Relaxed structures: Pa-3 RuS2(100) on Fd-3m ZnGa2O4(100)

1 cell of RuS2(100) on 1 of ZnGa2O4(100), with [010] along [011]; the film is strained by +4.8% and +4.8% in the plane and −1.5% along its normal. The learned potential PET-MAD placed the film on the substrate, for up to three pairs of terminations. DFT then relaxed up to 6 Å on each side of the interface, with the rest of the substrate held and the rest of the film rigid, and the same atoms of each slab alone.

The interface (18 Ga, 36 O, 16 Ru, 32 S and 9 Zn atoms), relaxed in r2SCAN+rVV10:
111
Lattice="5.8848 0 0 0 5.8848 0 0 0 56" pbc="T T F"
O 1.332 3.342 7.59
O 4.409 5.254 7.978
Ga 5.814 4.226 8.062
Zn 2.412 2.984 9.058
Ga 4.343 5.882 9.779
O 5.83 1.241 9.908
O 2.846 1.336 9.996
O 0.041 4.487 9.994
O 2.821 4.586 10.133
Ga 1.335 0.024 10.224
Zn 5.871 2.815 11.06
O 4.246 0.009 11.939
O 1.597 0.03 12.102
Ga 2.969 1.47 12.091
Ga 2.954 4.426 12.092
O 1.618 2.926 12.176
O 4.271 2.94 12.175
Zn 5.804 0 13.136
O 2.942 1.605 14.071
O 2.942 4.279 14.071
Ga 1.471 2.942 14.166
Ga 4.414 2.942 14.166
O 0 1.605 14.261
O 0 4.279 14.261
Zn 2.942 0 15.206
Ga 0 1.471 16.246
O 1.337 2.942 16.151
O 4.548 2.942 16.151
Ga 0 4.414 16.246
O 1.337 0 16.341
O 4.548 0 16.341
Zn 2.942 2.942 17.287
O 0 1.337 18.232
O 0 4.548 18.232
Ga 1.471 0 18.327
Ga 4.414 0 18.327
O 2.942 1.337 18.422
O 2.942 4.548 18.422
Zn 0 2.942 19.367
O 1.605 0 20.312
O 4.279 0 20.312
Ga 2.942 1.471 20.407
Ga 2.942 4.414 20.407
O 1.605 2.942 20.502
O 4.279 2.942 20.502
Zn 0.002 5.834 21.444
O 2.946 1.625 22.391
O 2.946 4.269 22.391
O -0.001 1.596 22.524
Ga 4.418 2.945 22.474
Ga 1.455 2.973 22.489
O 5.856 4.256 22.616
Zn 3.065 0.002 23.472
Ga 0.033 1.362 24.434
O 1.285 2.881 24.463
O 4.543 2.87 24.524
O 4.619 0.018 24.65
O 1.407 5.804 24.568
Ga 5.789 4.38 24.723
Zn 2.943 2.614 25.541
Ga 1.858 5.533 26.417
O 0.325 4.546 26.604
O 2.025 1.42 26.694
S 3.31 4.173 27.653
S 4.773 1.392 27.9
Ru 5.44 5.1 28.502
Ru 2.468 2.047 28.6
S 0.168 2.731 29.074
S 1.65 5.838 29.255
S 4.689 5.69 30.626
S 3.088 2.754 30.667
Ru 2.404 5.043 31.247
Ru 5.353 2.102 31.288
S 1.746 1.459 31.919
S 0.118 4.367 31.885
S 4.689 1.437 33.452
S 3.077 4.373 33.454
Ru 2.417 2.096 34.059
Ru 5.358 5.038 34.058
S 0.138 2.752 34.663
S 1.753 5.698 34.665
S 3.082 2.751 36.221
S 4.694 5.7 36.217
Ru 5.356 2.095 36.825
Ru 2.414 5.032 36.826
S 1.747 1.432 37.43
S 0.134 4.378 37.429
S 4.689 1.437 38.985
S 3.077 4.373 38.987
Ru 2.417 2.096 39.591
Ru 5.358 5.038 39.591
S 0.138 2.752 40.196
S 1.753 5.698 40.198
S 3.082 2.751 41.754
S 4.694 5.7 41.75
Ru 5.356 2.095 42.358
Ru 2.414 5.032 42.359
S 1.747 1.432 42.963
S 0.134 4.378 42.962
S 4.673 1.41 44.513
S 3.089 4.353 44.515
Ru 2.405 2.079 45.118
Ru 5.358 5.021 45.119
S 0.127 2.761 45.721
S 1.75 5.708 45.722
S 3.076 2.804 47.352
S 4.688 5.748 47.353
Ru 5.431 2.199 47.786
Ru 2.329 5.137 47.784
S 1.694 1.433 48.419
S 0.185 4.374 48.423

The strained slab of Pa-3 RuS2(100) alone (16 Ru and 32 S atoms), relaxed in r2SCAN+rVV10:
48
Lattice="5.8848 0 0 0 5.8848 0 0 0 33.6" pbc="T T F"
S 4.606 1.429 6.571
S 3.106 4.372 6.57
Ru 2.483 2.221 7.216
Ru 5.231 5.163 7.216
S 0.112 2.818 7.662
S 1.716 5.76 7.663
S 3.056 2.767 9.275
S 4.657 5.709 9.276
Ru 5.331 2.104 9.886
Ru 2.382 5.045 9.886
S 1.708 1.436 10.499
S 0.122 4.378 10.499
S 4.662 1.45 12.045
S 3.049 4.387 12.047
Ru 2.39 2.109 12.651
Ru 5.331 5.051 12.651
S 0.111 2.766 13.255
S 1.725 5.711 13.258
S 3.055 2.764 14.814
S 4.666 5.713 14.81
Ru 5.328 2.109 15.418
Ru 2.386 5.046 15.418
S 1.72 1.445 16.023
S 0.106 4.391 16.022
S 4.662 1.45 17.578
S 3.049 4.387 17.58
Ru 2.39 2.109 18.184
Ru 5.331 5.051 18.184
S 0.111 2.766 18.788
S 1.725 5.711 18.791
S 3.055 2.764 20.347
S 4.666 5.713 20.343
Ru 5.328 2.109 20.951
Ru 2.386 5.046 20.951
S 1.72 1.445 21.556
S 0.106 4.391 21.555
S 4.646 1.423 23.106
S 3.062 4.367 23.107
Ru 2.377 2.093 23.711
Ru 5.331 5.035 23.711
S 0.1 2.775 24.314
S 1.723 5.721 24.314
S 3.048 2.818 25.945
S 4.661 5.761 25.946
Ru 5.404 2.212 26.379
Ru 2.301 5.151 26.377
S 1.666 1.446 27.012
S 0.157 4.388 27.016

The interface (18 Ga, 36 O, 16 Ru, 32 S and 9 Zn atoms), relaxed in r2SCAN+rVV10:
111
Lattice="5.8848 0 0 0 5.8848 0 0 0 56" pbc="T T F"
O 1.43 2.676 7.573
O 4.224 3.878 7.593
Ga 5.842 3.439 7.936
Zn 2.922 2.997 8.629
O 5.827 1.24 9.731
O 0.058 4.543 9.682
Ga 1.42 0.058 9.934
O 2.95 1.308 9.855
O 2.896 4.616 9.937
Ga 4.431 5.833 9.879
Zn 0.006 2.873 10.86
O 4.273 5.873 11.838
O 1.605 0.027 11.867
Ga 2.963 1.48 11.892
Ga 2.927 4.418 11.91
O 1.61 2.937 11.989
O 4.279 2.945 11.986
Zn 5.872 0.001 12.975
O 2.942 1.605 13.887
O 2.942 4.279 13.887
Ga 1.471 2.942 13.982
Ga 4.414 2.942 13.982
O 0 1.605 14.076
O 0 4.279 14.076
Zn 2.942 0 15.022
O 1.337 2.942 15.967
O 4.548 2.942 15.967
Ga 0 1.471 16.062
Ga 0 4.414 16.062
O 1.337 0 16.157
O 4.548 0 16.157
Zn 2.942 2.942 17.102
O 0 1.337 18.048
O 0 4.548 18.048
Ga 1.471 0 18.143
Ga 4.414 0 18.143
O 2.942 1.337 18.238
O 2.942 4.548 18.238
Zn 0 2.942 19.183
O 1.605 0 20.128
O 4.279 0 20.128
Ga 2.942 1.471 20.223
Ga 2.942 4.414 20.223
O 1.605 2.942 20.318
O 4.279 2.942 20.318
Zn 0 0.03 21.249
O 2.947 1.606 22.217
O 2.957 4.281 22.209
Ga 4.41 2.917 22.308
Ga 1.477 2.966 22.299
O 5.856 4.281 22.33
O 0.025 1.626 22.386
Zn 3.066 5.882 23.358
O 4.567 2.946 24.348
O 1.296 3.025 24.258
Ga 5.813 4.476 24.251
Ga 0.072 1.493 24.381
O 4.688 0.082 24.451
O 1.369 5.816 24.46
Zn 2.929 2.905 25.595
Ga 1.979 5.783 26.287
O 1.68 1.675 26.449
O 3.264 4.577 26.482
S 4.688 2.133 27.849
S 0.34 5.109 27.889
Ru 1.032 1.416 28.515
Ru 4.008 4.303 28.481
S 3.353 0.781 29.038
S 1.764 3.683 29.069
S 0.409 0.832 30.62
S 4.69 3.761 30.598
Ru 4.028 1.475 31.228
Ru 1.085 4.409 31.214
S 1.75 2.136 31.844
S 3.364 5.079 31.834
S 4.688 2.135 33.391
S 0.416 5.071 33.389
Ru 1.085 1.47 33.995
Ru 4.029 4.413 33.995
S 3.364 0.81 34.602
S 1.75 3.756 34.6
S 0.42 0.808 36.154
S 4.693 3.758 36.158
Ru 4.025 1.476 36.763
Ru 1.082 4.413 36.762
S 1.745 2.131 37.366
S 3.359 5.076 37.367
S 4.688 2.135 38.924
S 0.416 5.071 38.922
Ru 1.085 1.47 39.528
Ru 4.029 4.413 39.528
S 3.364 0.81 40.135
S 1.75 3.756 40.133
S 0.42 0.808 41.687
S 4.693 3.758 41.691
Ru 4.025 1.476 42.296
Ru 1.082 4.413 42.295
S 1.745 2.131 42.899
S 3.359 5.076 42.9
S 4.701 2.155 44.452
S 0.4 5.098 44.45
Ru 1.085 1.487 45.055
Ru 4.016 4.429 45.055
S 3.362 0.8 45.658
S 1.738 3.747 45.658
S 0.415 0.76 47.29
S 4.687 3.704 47.289
Ru 3.94 1.371 47.721
Ru 1.158 4.309 47.723
S 1.796 2.134 48.36
S 3.305 5.075 48.356
